Relaxed point defects in ZnPLiS4 (I-4)

Each is one defect in a periodic cell, named by the atoms that it adds and removes. Nearby atoms may have rearranged, and its site needn't be the most stable one. Unless it was free, the lattice is the bulk crystal's, which may come from another functional.

Li in place of one P atom (Li9P7S32Zn8, charge -3, atomic moments summing to 0.6 μB), relaxed in r2SCAN:
56
Lattice="-10.8466 0 0 0 -10.8466 0 -5.4233 -5.4233 9.5928" pbc="T T T"
Zn -10.734 -5.268 0.094
Zn -0.187 -0.147 0.127
S -1.373 -9.351 0.966
S -6.622 -9.24 1.036
S -9.522 -6.88 1.002
S -4.172 -6.961 1.069
S -6.642 -3.823 1.188
S -4.189 -1.568 1.222
S -1.242 -3.812 1.323
S -9.664 -1.639 1.3
P -5.398 -8.117 2.251
Li -8.22 -5.463 2.339
Li -2.6 -10.76 2.353
Li -8.19 -10.744 2.384
Li -10.857 -8.216 2.425
P -5.42 -2.704 2.389
Li -2.662 -5.508 2.487
P -10.856 -2.728 2.54
S -4.333 -9.337 3.493
S -6.495 -6.904 3.468
S -6.571 -12.334 3.557
S -4.316 -3.926 3.604
S -11.992 -12.355 3.744
S -9.705 -3.947 3.741
S -9.534 -9.483 3.788
S -12.078 -6.791 3.829
Zn -7.938 -8.273 4.695
Zn -2.873 -7.977 4.714
Zn -8.019 -13.59 4.907
Zn -2.848 -13.523 4.927
Li -10.799 -8.187 5.556
S -12.631 -9.857 5.748
S -9.075 -6.407 5.711
S -9.274 -11.999 6.056
S -6.764 -9.756 6.072
S -4.076 -6.493 6.069
S -12.436 -4.272 6.066
S -4.141 -12.15 6.288
S -6.735 -4.117 6.28
P -8.043 -5.415 7.148
Li -10.857 -13.548 7.165
P -13.67 -10.868 7.166
P -8.137 -10.743 7.225
Li -5.427 -8.122 7.227
P -13.554 -5.529 7.254
S -9.452 -9.445 8.078
S -12.267 -6.835 8.136
S -9.33 -15.13 8.277
S -14.638 -9.507 8.348
S -7.079 -6.774 8.342
S -12.42 -12.003 8.353
S -14.546 -15.337 8.685
S -7.166 -11.8 8.655
Li -5.43 -13.568 8.846
Zn -10.805 -10.734 9.472
Zn -10.869 -5.54 9.472

Zn in place of one S atom (Li8P8S31Zn9, charge +2), loosely relaxed in r2SCAN:
56
Lattice="-10.8466 0 0 0 -10.8466 0 -5.4233 -5.4233 9.5928" pbc="T T T"
Zn -5.361 -5.418 0.003
Zn -10.816 -5.716 0.169
S -6.61 -9.138 1.147
S -1.175 -3.858 1.123
S -6.638 -3.828 1.147
S -4.183 -1.604 1.068
S -9.694 -1.502 1.106
S -1.453 -9.265 1.187
S -4.106 -6.993 1.176
S -9.675 -7.339 1.456
Li -7.725 -11.166 1.828
Li -2.912 -10.828 2.309
P -10.813 -2.706 2.296
P -5.371 -2.724 2.319
P -5.36 -8.079 2.378
Li -8.215 -5.497 2.352
Li -2.634 -5.448 2.448
P -11.035 -8.457 2.624
S -12.045 -12.303 3.491
S -6.453 -12.294 3.512
S -6.443 -6.761 3.527
S -4.26 -3.935 3.541
S -4.358 -9.335 3.647
S -9.742 -3.868 3.581
S -12 -6.996 3.734
Zn -10.851 -10.411 4.375
Zn -8.07 -2.645 4.648
Zn -2.874 -8.018 4.842
Zn -2.754 -2.75 4.831
Zn -7.597 -7.779 5.18
S -9.33 -11.761 5.772
S -3.875 -11.91 5.942
S -9.326 -6.463 5.874
S -6.904 -4.201 5.929
S -6.734 -9.68 6.013
S -12.385 -4.364 5.952
S -12.351 -9.557 6.07
S -4.07 -6.531 6.143
Li -10.793 -13.569 6.927
P -8.141 -5.314 7.127
Li -5.412 -13.502 7.157
P -13.472 -10.957 7.243
P -8.086 -10.703 7.174
Li -10.816 -7.919 7.247
P -13.622 -5.383 7.247
Li -5.275 -8.192 7.549
S -9.284 -14.934 8.283
S -12.255 -12.168 8.308
S -7.106 -12.065 8.334
S -9.243 -9.527 8.338
S -7.075 -6.567 8.335
S -14.684 -14.952 8.445
S -12.475 -6.576 8.477
S -14.573 -9.857 8.566
Zn -10.798 -16.167 9.541
Zn -5.556 -16.129 9.554

Zn in place of one S atom (Li8P8S31Zn9, charge +4), loosely relaxed in r2SCAN:
56
Lattice="-10.8466 0 0 0 -10.8466 0 -5.4233 -5.4233 9.5928" pbc="T T T"
Zn -5.367 -10.798 0.008
Zn -5.404 -5.388 0.074
S -9.718 -7.069 0.968
S -6.635 -9.146 1.129
S -1.255 -9.438 1.205
S -4.131 -6.989 1.196
S -6.655 -3.783 1.187
S -1.233 -3.751 1.157
S -4.182 -1.628 1.152
S -9.605 -1.514 1.187
P -11.227 -7.867 1.939
Li -7.714 -11.114 2.003
Li -8.188 -5.369 2.312
P -10.785 -2.697 2.326
Li -3 -10.831 2.413
P -5.411 -8.072 2.375
Li -2.777 -5.279 2.382
P -5.392 -2.719 2.401
S -12.122 -12.334 3.48
S -6.546 -6.794 3.52
S -6.46 -12.308 3.623
S -11.822 -6.95 3.578
S -4.33 -3.96 3.647
S -9.772 -3.899 3.615
S -4.38 -9.312 3.66
Zn -2.773 -8.052 4.709
Zn -8.016 -2.799 4.671
Zn -2.778 -2.783 4.888
Zn -11.066 -11.207 5.119
Zn -7.757 -7.824 5.135
S -3.874 -11.82 5.928
S -6.95 -9.796 5.857
S -3.89 -6.46 5.936
S -9.376 -6.467 5.97
S -12.249 -4.284 5.986
S -6.85 -4.322 5.967
S -9.308 -12.157 6.102
S -12.264 -9.532 6.073
Li -5.391 -13.499 7.077
Li -5.326 -8.146 7.062
P -13.53 -10.821 7.238
P -8.13 -10.779 7.225
P -13.503 -5.382 7.181
P -8.087 -5.394 7.186
Li -10.866 -13.719 7.438
Li -10.747 -7.936 7.391
S -14.643 -14.972 8.334
S -6.993 -6.719 8.317
S -12.418 -12.037 8.414
S -6.974 -12.01 8.36
S -9.237 -9.581 8.402
S -14.571 -9.503 8.392
S -9.116 -15.038 8.478
S -12.451 -6.584 8.472
Zn -5.336 -5.497 9.328
Zn -5.442 -10.634 9.42

Zn in place of one S atom (Li8P8S31Zn9, charge -2), loosely relaxed in r2SCAN:
56
Lattice="-10.8466 0 0 0 -10.8466 0 -5.4233 -5.4233 9.5928" pbc="T T T"
Zn -5.534 -5.346 0.034
Zn -10.712 -5.412 0.103
S -1.386 -9.194 0.909
S -4.319 -7.031 1.088
S -1.075 -3.676 1.147
S -4.24 -1.594 1.114
S -6.695 -9.266 1.18
S -9.508 -1.443 1.247
S -9.684 -7.057 1.33
S -6.724 -3.835 1.314
Li -2.824 -5.274 1.939
Li -2.708 -10.815 2.133
P -11.153 -8.166 2.345
P -5.432 -8.167 2.368
P -5.406 -2.717 2.376
P -10.75 -2.574 2.411
Li -7.958 -10.837 2.515
S -12.377 -6.769 3.276
Li -8.861 -6.099 3.382
S -11.956 -12.19 3.546
S -4.253 -9.413 3.509
S -4.191 -3.939 3.506
S -6.425 -12.305 3.633
Zn -9.765 -9.461 3.716
S -6.462 -7.017 3.686
S -9.714 -3.755 3.714
Zn -7.801 -8.649 4.714
Zn -2.782 -8.035 4.725
Zn -13.503 -2.68 4.739
Zn -8.018 -13.462 4.887
S -9.703 -7.49 5.169
S -12.356 -9.623 5.947
S -12.297 -4.293 5.947
S -3.92 -11.963 5.961
S -3.983 -6.487 6.013
S -9.282 -11.891 6.119
S -6.852 -4.169 6.072
S -6.66 -9.823 6.288
P -13.535 -10.823 7.138
Li -10.741 -8.144 7.104
Li -10.789 -13.572 7.2
P -13.526 -5.405 7.166
P -8.222 -5.391 7.153
Li -5.434 -13.511 7.335
P -8.054 -10.831 7.371
Li -5.412 -8.005 7.385
S -12.406 -12.042 8.327
S -12.374 -6.64 8.328
S -14.593 -15.023 8.406
S -14.607 -9.62 8.399
S -7.008 -6.567 8.438
S -9.25 -14.924 8.469
S -9.219 -9.584 8.526
S -7.016 -12.054 8.64
Zn -10.837 -16.184 9.521
Zn -5.422 -16.22 9.584

Zn in place of one S atom (Li8P8S31Zn9, charge +3, atomic moments summing to 0.6 μB), loosely relaxed in r2SCAN:
56
Lattice="-10.8466 0 0 0 -10.8466 0 -5.4233 -5.4233 9.5928" pbc="T T T"
Zn -5.398 -5.384 0.051
S -6.624 -9.154 1.118
S -1.34 -9.232 1.053
S -9.648 -7.021 1.079
S -4.174 -1.623 1.128
S -4.127 -6.988 1.164
S -6.661 -3.792 1.177
S -1.239 -3.758 1.165
S -9.657 -1.486 1.194
Li -7.739 -11.113 1.976
Li -2.88 -10.741 2.25
P -10.953 -8.1 2.211
Li -8.212 -5.425 2.324
P -10.81 -2.69 2.336
P -5.384 -8.085 2.354
Li -2.687 -5.385 2.416
P -5.38 -2.724 2.368
S -12.151 -12.321 3.483
S -6.498 -6.798 3.51
S -6.452 -12.309 3.585
S -4.335 -9.324 3.614
S -11.875 -6.921 3.601
S -4.314 -3.974 3.596
S -9.781 -3.88 3.627
Zn -8.004 -2.786 4.648
Zn -2.763 -8.008 4.674
Zn -2.819 -2.779 4.879
Zn -11.078 -11.177 5.101
Zn -7.707 -7.822 5.121
S -6.891 -9.769 5.895
S -9.341 -6.45 5.908
S -9.281 -12.098 6.042
S -3.916 -11.862 5.964
S -3.945 -6.499 5.982
S -12.312 -4.304 5.973
S -6.839 -4.278 5.982
S -12.329 -9.555 6.066
Li -5.401 -13.499 7.207
P -8.116 -10.746 7.228
Li -5.315 -8.146 7.194
P -13.547 -5.404 7.196
P -8.089 -5.384 7.167
Li -10.86 -13.719 7.307
P -13.55 -10.857 7.256
Li -10.779 -7.919 7.269
S -7.006 -6.68 8.323
S -14.648 -15.001 8.385
S -9.172 -15.034 8.419
S -12.37 -12.064 8.371
S -7.036 -12.001 8.398
S -14.591 -9.579 8.442
S -9.269 -9.542 8.353
S -12.457 -6.613 8.454
Zn -5.46 -5.377 9.464
Zn -10.804 -16.237 9.58
Zn -5.426 -10.769 9.56

Zn in place of one S atom (Li8P8S31Zn9, charge +1, atomic moments summing to 0.6 μB), loosely relaxed in r2SCAN:
56
Lattice="-10.8466 0 0 0 -10.8466 0 -5.4233 -5.4233 9.5928" pbc="T T T"
Zn -5.424 -5.402 0.028
Zn -10.803 -5.448 0.067
S -6.653 -9.224 1.135
S -1.358 -9.221 1.079
S -4.192 -1.586 1.147
S -9.656 -7.092 1.234
S -4.219 -6.995 1.228
S -6.656 -3.806 1.2
S -1.174 -3.717 1.166
S -9.594 -1.457 1.177
Li -7.879 -10.965 2.245
Li -2.769 -10.799 2.307
P -10.912 -8.283 2.417
P -5.449 -8.139 2.398
Li -8.192 -5.479 2.374
Li -2.642 -5.409 2.372
P -5.385 -2.711 2.376
P -10.772 -2.626 2.364
S -6.463 -12.329 3.625
S -11.907 -12.212 3.585
S -4.336 -9.364 3.606
S -6.646 -6.986 3.602
S -11.969 -6.925 3.583
S -9.727 -3.883 3.587
S -4.236 -3.919 3.568
Zn -10.324 -10.173 4.489
Zn -2.772 -8.034 4.723
Zn -8.077 -2.73 4.746
Zn -13.545 -13.522 4.806
Zn -8.125 -8.231 4.915
S -9.369 -6.526 5.9
S -12.34 -4.318 5.94
S -9.333 -11.96 5.99
S -3.9 -11.901 5.954
S -6.831 -9.78 6.022
S -12.316 -9.587 5.981
S -3.989 -6.511 5.987
S -6.883 -4.292 5.972
Li -10.865 -13.609 7.137
P -8.133 -5.423 7.14
Li -5.416 -13.514 7.189
P -13.51 -10.856 7.196
Li -5.373 -8.135 7.246
Li -10.827 -8.014 7.211
P -13.589 -5.398 7.172
P -8.094 -10.812 7.252
S -9.266 -15.042 8.329
S -14.677 -15.005 8.382
S -12.379 -12.082 8.358
S -14.606 -9.631 8.41
S -9.251 -9.591 8.397
S -7.047 -6.659 8.356
S -12.472 -6.622 8.389
S -7.044 -12.07 8.451
Zn -5.501 -16.196 9.537
Zn -10.845 -5.407 9.545

Zn in place of one S atom (Li8P8S31Zn9, charge -1, atomic moments summing to 0.5 μB), loosely relaxed in r2SCAN:
56
Lattice="-10.8466 0 0 0 -10.8466 0 -5.4233 -5.4233 9.5928" pbc="T T T"
Zn -5.496 -5.366 0.022
Zn -10.728 -5.464 0.076
S -1.432 -9.242 0.938
S -4.276 -7.022 1.122
S -1.097 -3.715 1.114
S -4.218 -1.56 1.101
S -6.722 -9.222 1.23
S -6.69 -3.811 1.25
S -9.578 -1.425 1.213
S -9.692 -7.124 1.307
Li -2.791 -5.293 2.058
Li -2.749 -10.827 2.231
P -11.15 -8.227 2.32
P -5.391 -2.7 2.34
Li -7.973 -10.908 2.441
P -5.427 -8.129 2.389
P -10.782 -2.603 2.379
S -12.305 -6.834 3.335
Li -8.934 -6.1 3.343
S -11.964 -12.224 3.539
S -4.217 -3.928 3.506
S -6.423 -12.297 3.603
S -4.304 -9.383 3.567
S -6.451 -6.899 3.649
S -9.708 -3.772 3.663
Zn -9.853 -9.378 3.925
Zn -13.501 -2.709 4.732
Zn -8.02 -13.469 4.825
Zn -2.793 -8.048 4.762
Zn -7.62 -8.372 4.966
S -9.627 -7.523 5.266
S -3.885 -11.966 5.944
S -12.304 -4.319 5.937
S -9.269 -11.829 6.001
S -12.346 -9.627 5.964
S -3.984 -6.502 6.04
S -6.899 -4.182 6.033
S -6.585 -9.874 6.236
Li -10.783 -13.554 7.111
P -8.295 -5.332 7.141
Li -5.413 -13.534 7.232
P -13.511 -10.855 7.153
Li -10.786 -8.179 7.206
P -13.533 -5.401 7.182
P -8.036 -10.845 7.323
Li -5.371 -8.029 7.443
S -12.36 -12.077 8.314
S -14.618 -15.011 8.401
S -14.581 -9.664 8.428
S -12.377 -6.612 8.365
S -7.081 -6.574 8.358
S -9.274 -14.855 8.472
S -9.175 -9.605 8.493
S -7.006 -12.102 8.56
Zn -10.844 -16.131 9.544
Zn -5.487 -5.38 9.501

Zn in place of one P atom (Li8P7S32Zn9, charge -3), relaxed in r2SCAN:
56
Lattice="-10.8466 0 0 0 -10.8466 0 -5.4233 -5.4233 9.5928" pbc="T T T"
Zn -10.746 -5.289 0.106
Zn -0.155 -0.138 0.105
S -6.615 -9.254 1.037
S -1.353 -9.342 0.957
S -9.542 -6.931 0.954
S -4.172 -6.954 1.084
S -6.636 -3.817 1.188
S -4.186 -1.58 1.22
S -1.246 -3.825 1.334
S -9.669 -1.631 1.314
Li -2.601 -10.765 2.33
P -5.401 -8.122 2.253
Li -8.238 -5.494 2.262
Li -8.228 -10.712 2.426
Zn -10.858 -8.148 2.405
P -5.42 -2.704 2.398
Li -2.636 -5.527 2.545
P -10.861 -2.734 2.547
S -4.331 -9.343 3.492
S -6.522 -6.914 3.455
S -6.565 -12.32 3.557
S -4.323 -3.931 3.613
S -11.996 -12.357 3.747
S -9.693 -3.953 3.728
S -9.631 -9.477 3.831
S -12.051 -6.828 3.873
Zn -7.999 -8.258 4.674
Zn -2.86 -8.011 4.723
Zn -8.012 -13.589 4.893
Zn -2.853 -13.523 4.929
S -9.076 -6.383 5.728
S -12.626 -9.873 5.768
Li -10.861 -8.111 5.861
S -9.278 -12.015 6.046
S -6.795 -9.749 6.031
S -4.069 -6.494 6.05
S -12.43 -4.248 6.079
S -4.134 -12.162 6.313
S -6.721 -4.1 6.29
Li -10.846 -13.548 7.177
P -13.662 -10.872 7.197
P -8.152 -10.743 7.2
Li -5.423 -8.138 7.207
P -13.541 -5.534 7.229
P -8.026 -5.404 7.16
S -9.454 -9.437 8.071
S -12.238 -6.843 8.104
S -9.31 -15.129 8.3
S -12.384 -12.002 8.343
S -14.639 -9.51 8.373
S -7.062 -6.767 8.35
Li -5.404 -13.554 8.55
S -7.167 -11.793 8.626
S -14.52 -15.349 8.676
Zn -10.797 -10.725 9.477
Zn -10.861 -5.55 9.473

Zn in place of one P atom (Li8P7S32Zn9, charge -2, atomic moments summing to 0.7 μB), relaxed in r2SCAN:
56
Lattice="-10.8466 0 0 0 -10.8466 0 -5.4233 -5.4233 9.5928" pbc="T T T"
Zn -0.073 -0.08 0.048
Zn -10.829 -5.346 0.063
S -1.238 -9.184 0.854
S -9.658 -7.092 0.854
S -6.621 -9.251 1.047
S -4.173 -6.945 1.105
S -6.646 -3.809 1.199
S -4.181 -1.585 1.224
S -1.25 -3.847 1.317
S -9.666 -1.612 1.286
Li -8.286 -5.53 2.226
Li -2.58 -10.715 2.272
P -5.407 -8.118 2.258
Li -8.173 -10.749 2.437
P -5.419 -2.704 2.409
Zn -10.856 -8.189 2.548
P -10.858 -2.73 2.509
Li -2.64 -5.527 2.575
S -6.554 -6.912 3.445
S -4.317 -9.341 3.483
S -6.552 -12.316 3.58
S -4.326 -3.937 3.621
S -11.999 -12.342 3.693
S -9.692 -3.954 3.687
S -9.58 -9.501 3.85
S -12.037 -6.837 3.92
Zn -7.996 -8.222 4.74
Zn -2.859 -8.037 4.756
Zn -8.036 -13.577 4.879
Zn -2.831 -13.527 4.897
S -12.61 -9.878 5.82
S -9.106 -6.369 5.783
S -9.317 -12.007 6.034
Li -10.859 -8.117 6.037
S -6.796 -9.733 6.058
S -4.057 -6.507 6.054
S -12.4 -4.246 6.056
S -4.126 -12.148 6.276
S -6.731 -4.111 6.256
Li -10.859 -13.55 7.238
P -13.668 -10.889 7.222
P -8.172 -10.747 7.186
P -13.519 -5.527 7.206
P -8.025 -5.385 7.189
Li -5.417 -8.128 7.271
S -9.453 -9.443 8.093
S -12.245 -6.831 8.13
Li -5.409 -13.558 8.161
S -9.271 -15.105 8.373
S -12.429 -12.019 8.419
S -14.664 -9.56 8.428
S -7.047 -6.725 8.399
S -14.5 -15.281 8.612
S -7.2 -11.857 8.578
Zn -10.804 -10.721 9.504
Zn -10.858 -5.546 9.496

P in place of one S atom (Li8P9S31Zn8, charge -1), loosely relaxed in r2SCAN:
56
Lattice="-10.8466 0 0 0 -10.8466 0 -5.4233 -5.4233 9.5928" pbc="T T T"
Zn -10.829 -5.436 0.039
Zn -10.876 -10.818 0.055
S -1.25 -9.193 1.144
S -6.655 -9.248 1.175
S -9.621 -7.007 1.212
S -4.218 -7.009 1.182
S -6.672 -3.823 1.197
S -1.236 -3.81 1.173
S -9.63 -1.608 1.176
S -4.193 -1.591 1.2
Li -8.185 -10.811 2.397
Li -2.664 -10.799 2.363
P -5.424 -8.144 2.396
Li -8.147 -5.471 2.418
Li -2.721 -5.419 2.351
P -10.847 -2.718 2.391
P -5.427 -2.713 2.391
P -10.82 -8.183 2.463
S -11.971 -12.351 3.601
S -6.549 -12.332 3.584
S -4.292 -9.363 3.596
S -12.012 -6.858 3.555
S -6.532 -6.949 3.622
S -9.731 -3.935 3.614
S -4.314 -3.943 3.602
P -9.837 -9.498 3.724
Zn -8.217 -8.235 4.707
Zn -8.134 -13.548 4.802
Zn -13.519 -8.112 4.762
Zn -2.725 -2.716 4.803
S -12.345 -9.78 5.938
S -9.309 -6.488 5.942
S -9.351 -11.958 6.011
S -3.975 -11.982 5.998
S -6.891 -9.713 6.041
S -3.935 -6.54 5.99
S -12.333 -4.294 6.002
S -6.88 -4.25 6.025
Li -10.801 -8.152 7.017
Li -10.843 -13.548 7.213
P -13.578 -10.853 7.186
P -8.113 -10.84 7.212
Li -5.428 -8.113 7.209
P -13.54 -5.445 7.197
P -8.121 -5.404 7.188
Li -5.412 -13.546 7.295
S -14.642 -15.084 8.431
S -9.245 -15.039 8.41
S -12.457 -12.07 8.406
S -14.683 -9.621 8.39
S -9.275 -9.614 8.385
S -12.392 -6.682 8.365
S -7.012 -6.629 8.405
S -7.041 -12.065 8.459
Zn -10.864 -10.835 9.587
Zn -10.845 -5.425 9.591

P in place of one Li atom (Li7P9S32Zn8, charge +4), loosely relaxed in r2SCAN:
56
Lattice="-10.8466 0 0 0 -10.8466 0 -5.4233 -5.4233 9.5928" pbc="T T T"
Zn -10.823 -5.338 0.046
Zn -10.854 -0.093 0.093
Zn -5.311 -10.92 0.32
Zn -5.587 -5.377 0.298
S -1.257 -9.213 1.008
S -9.593 -7.048 1.003
S -6.672 -9.302 1.245
S -4.223 -7.003 1.205
S -1.225 -3.769 1.194
S -9.575 -1.607 1.255
S -6.719 -3.736 1.399
S -4.13 -1.677 1.425
P -10.844 -8.128 2.216
Li -2.624 -10.81 2.405
P -5.431 -8.144 2.419
Li -8.226 -5.457 2.375
Li -2.748 -5.334 2.401
P -10.829 -2.717 2.44
Li -8.084 -10.927 2.512
P -5.411 -2.732 2.628
S -9.822 -9.414 3.446
S -11.887 -6.833 3.418
S -4.275 -9.353 3.623
S -6.575 -6.907 3.604
S -11.935 -12.33 3.651
S -9.758 -3.977 3.654
S -4.331 -4.002 3.824
S -6.482 -12.334 3.856
Zn -8.201 -8.25 4.541
Zn -2.663 -7.98 4.531
Zn -13.505 -2.732 4.796
Zn -8.205 -2.714 4.794
S -9.456 -11.846 5.91
S -3.715 -11.7 5.933
S -3.913 -6.603 5.948
S -6.947 -9.622 5.955
S -12.092 -9.415 6.046
S -7.145 -4.546 5.996
S -12.238 -4.395 5.951
S -9.625 -6.837 6.065
P -8.168 -10.781 7.028
P -13.513 -5.492 7.049
Li -10.829 -13.554 7.19
P -10.849 -8.141 7.216
Li -5.416 -8.124 7.245
Li -5.517 -13.692 7.306
P -13.497 -10.808 7.375
P -8.195 -5.482 7.429
S -9.571 -9.37 8.371
S -12.144 -6.911 8.388
S -14.434 -15.297 8.498
S -9.342 -15.098 8.506
S -12.365 -12.048 8.464
S -7.27 -11.824 8.489
S -14.568 -9.523 8.493
S -7.122 -6.769 8.545

P in place of one Li atom (Li7P9S32Zn8, charge +3, atomic moments summing to 0.6 μB), loosely relaxed in r2SCAN:
56
Lattice="-10.8466 0 0 0 -10.8466 0 -5.4233 -5.4233 9.5928" pbc="T T T"
Zn -10.883 -5.324 0.093
Zn -10.832 -0.105 0.113
Zn -5.269 -10.904 0.189
Zn -5.599 -5.398 0.198
S -1.229 -9.242 1.101
S -9.649 -7.03 1.089
S -6.65 -9.292 1.162
S -4.205 -6.99 1.162
S -1.25 -3.783 1.303
S -6.717 -3.739 1.303
S -4.126 -1.679 1.327
S -9.595 -1.614 1.336
P -10.848 -8.142 2.328
Li -2.637 -10.865 2.399
P -5.423 -8.144 2.358
Li -8.219 -5.403 2.365
Li -8.085 -10.868 2.487
Li -2.75 -5.398 2.456
P -10.842 -2.72 2.526
P -5.417 -2.725 2.532
S -6.543 -6.883 3.533
S -9.766 -9.374 3.566
S -4.317 -9.392 3.56
S -11.927 -6.903 3.563
S -11.969 -12.344 3.73
S -6.488 -12.311 3.736
S -9.726 -3.959 3.727
S -4.356 -3.998 3.736
Zn -8.134 -8.138 4.614
Zn -2.728 -8.119 4.613
Zn -8.123 -13.536 4.837
Zn -2.742 -2.752 4.836
S -9.435 -11.848 5.917
S -6.923 -9.624 5.945
S -3.935 -6.614 5.935
S -12.272 -4.398 5.949
S -12.361 -9.696 6.016
S -9.345 -6.561 6.016
S -3.944 -11.929 6.07
S -6.918 -4.334 6.093
P -10.858 -8.138 6.939
P -8.206 -10.712 7.041
P -13.49 -5.557 7.055
Li -10.833 -13.559 7.2
Li -5.415 -8.129 7.245
P -13.605 -10.874 7.34
P -8.083 -5.419 7.353
Li -5.415 -13.563 7.515
S -9.601 -9.327 8.234
S -12.112 -6.952 8.259
S -14.382 -15.381 8.544
S -9.253 -15.055 8.475
S -12.442 -12.092 8.465
S -7.327 -11.747 8.53
S -14.655 -9.579 8.497
S -7.035 -6.718 8.511

P in place of one Zn atom (Li8P9S32Zn7, charge +3), relaxed in r2SCAN:
56
Lattice="-10.8466 0 0 0 -10.8466 0 -5.4233 -5.4233 9.5928" pbc="T T T"
Zn -5.429 -10.847 0.041
Zn -5.424 -5.421 0.001
P -0.024 -0.009 0.004
S -1.131 -9.444 1.075
S -6.662 -9.22 1.146
S -9.583 -7.052 1.132
S -6.661 -3.78 1.14
S -1.273 -3.795 1.128
S -9.741 -1.417 1.074
S -4.185 -7.045 1.157
S -4.184 -1.603 1.165
Li -8.049 -5.444 2.277
Li -2.795 -5.393 2.295
Li -8.021 -10.751 2.429
P -10.693 -8.12 2.419
P -5.416 -8.133 2.372
P -10.988 -2.74 2.413
P -5.423 -2.715 2.371
Li -2.828 -10.94 2.472
S -12.043 -7.022 3.42
S -9.644 -3.84 3.431
S -6.508 -12.307 3.584
S -4.347 -9.388 3.603
S -6.519 -6.889 3.574
S -4.334 -3.963 3.59
S -11.975 -12.342 3.655
S -9.711 -9.376 3.654
Zn -2.827 -13.554 4.804
Zn -8.135 -13.444 4.791
Zn -2.714 -8.241 4.792
Zn -8.029 -8.134 4.801
S -3.948 -6.547 5.937
S -6.91 -4.283 5.938
S -9.385 -11.918 5.995
S -3.961 -11.906 5.988
S -12.308 -9.736 6.025
S -6.88 -9.747 6.007
S -9.271 -6.616 6.152
S -12.453 -4.216 6.185
Li -5.514 -13.433 7.123
Li -5.313 -8.252 7.136
P -13.545 -10.851 7.222
P -8.13 -10.842 7.217
P -13.54 -5.576 7.182
P -8.155 -5.284 7.17
Li -10.811 -13.464 7.285
Li -10.862 -8.21 7.309
S -9.224 -15.01 8.448
S -12.468 -12.089 8.443
S -7.04 -12.096 8.429
S -14.654 -9.62 8.443
S -9.211 -9.616 8.443
S -14.879 -15.172 8.53
S -12.482 -6.698 8.472
S -6.846 -6.55 8.507
Zn -5.432 -10.856 9.548

P in place of one Zn atom (Li8P9S32Zn7, charge +2, atomic moments summing to 0.6 μB), loosely relaxed in r2SCAN:
56
Lattice="-10.8466 0 0 0 -10.8466 0 -5.4233 -5.4233 9.5928" pbc="T T T"
Zn -5.406 -5.42 0.003
Zn -0.012 -5.418 0.004
Zn -5.427 -0.012 0.011
S -1.045 -9.456 1.043
S -9.79 -1.486 1.016
S -6.626 -9.214 1.146
S -4.147 -7.025 1.172
S -6.656 -3.8 1.153
S -1.326 -3.818 1.154
S -4.189 -1.606 1.154
S -9.598 -6.945 1.255
Li -2.747 -10.875 2.327
Li -8.132 -10.696 2.388
P -5.37 -8.142 2.376
Li -8.029 -5.418 2.367
Li -2.767 -5.42 2.431
P -11.001 -2.724 2.381
P -5.432 -2.697 2.368
P -10.762 -7.969 2.563
S -9.674 -3.816 3.444
S -6.548 -12.283 3.543
S -12.001 -12.319 3.616
S -4.252 -9.385 3.571
S -6.472 -6.921 3.6
S -4.355 -3.93 3.611
S -9.735 -9.305 3.709
S -11.955 -6.792 3.725
Zn -8.132 -13.45 4.788
Zn -2.814 -13.53 4.802
Zn -13.525 -8.174 4.796
Zn -8.038 -8.144 4.809
S -3.965 -6.546 5.942
S -6.908 -4.285 5.93
S -9.394 -11.954 6.016
S -3.979 -11.942 6.027
S -12.331 -9.761 6.013
S -6.886 -9.792 5.974
S -9.316 -6.569 6.021
S -12.466 -4.213 6.187
Li -5.281 -8.318 7.034
P -8.129 -5.375 7.137
Li -5.504 -13.495 7.19
P -13.559 -10.863 7.231
P -8.127 -10.863 7.21
Li -10.843 -8.197 7.202
P -13.575 -5.559 7.203
Li -10.798 -13.515 7.327
S -6.877 -6.734 8.277
S -9.172 -15.084 8.441
S -7.033 -12.091 8.443
S -14.665 -9.622 8.437
S -9.223 -9.616 8.404
S -12.464 -6.713 8.439
S -14.876 -15.234 8.527
S -12.464 -12.087 8.456
P -5.565 -5.491 9.547
